Relaxed structures: Fm-3m CaF2(110) on P21/m HfSe3(001)

1 cell of CaF2(110) on 1 of HfSe3(001), with [1-10] along [010]; the film is strained by −0.9% and −3.0% in the plane and +2.0% along its normal. The learned potential PET-MAD placed the film on the substrate, for up to three pairs of terminations. DFT then relaxed up to 6 Å on each side of the interface, with the rest of the substrate held and the rest of the film rigid, and the same atoms of each slab alone.

The strained slab of Fm-3m CaF2(110) alone (10 Ca and 20 F atoms), relaxed in r2SCAN+rVV10:
30
Lattice="3.723 0 0 0 5.3766 0 0 0 30.72" pbc="T T F"
F 0.952 1.055 6.549
F 0.952 3.666 6.55
Ca 2.814 2.361 6.723
Ca 0.952 5.049 8.443
F 2.814 1.031 8.543
F 2.814 3.691 8.543
F 0.951 0.994 10.463
Ca 2.813 2.362 10.496
F 0.951 3.729 10.463
F 2.812 1.039 12.424
F 2.812 3.685 12.424
Ca 0.95 5.051 12.424
F 0.951 0.997 14.381
Ca 2.812 2.362 14.381
F 0.95 3.727 14.381
F 2.812 1.039 16.339
F 2.812 3.685 16.339
Ca 0.95 5.051 16.339
F 0.951 0.997 18.296
Ca 2.812 2.362 18.296
F 0.95 3.727 18.296
Ca 0.951 5.05 20.232
F 2.813 1.041 20.262
F 2.813 3.681 20.263
F 0.952 1.002 22.188
F 0.952 3.721 22.188
Ca 2.813 2.361 22.289
Ca 0.953 5.049 24.004
F 2.815 0.973 24.189
F 2.814 3.747 24.197
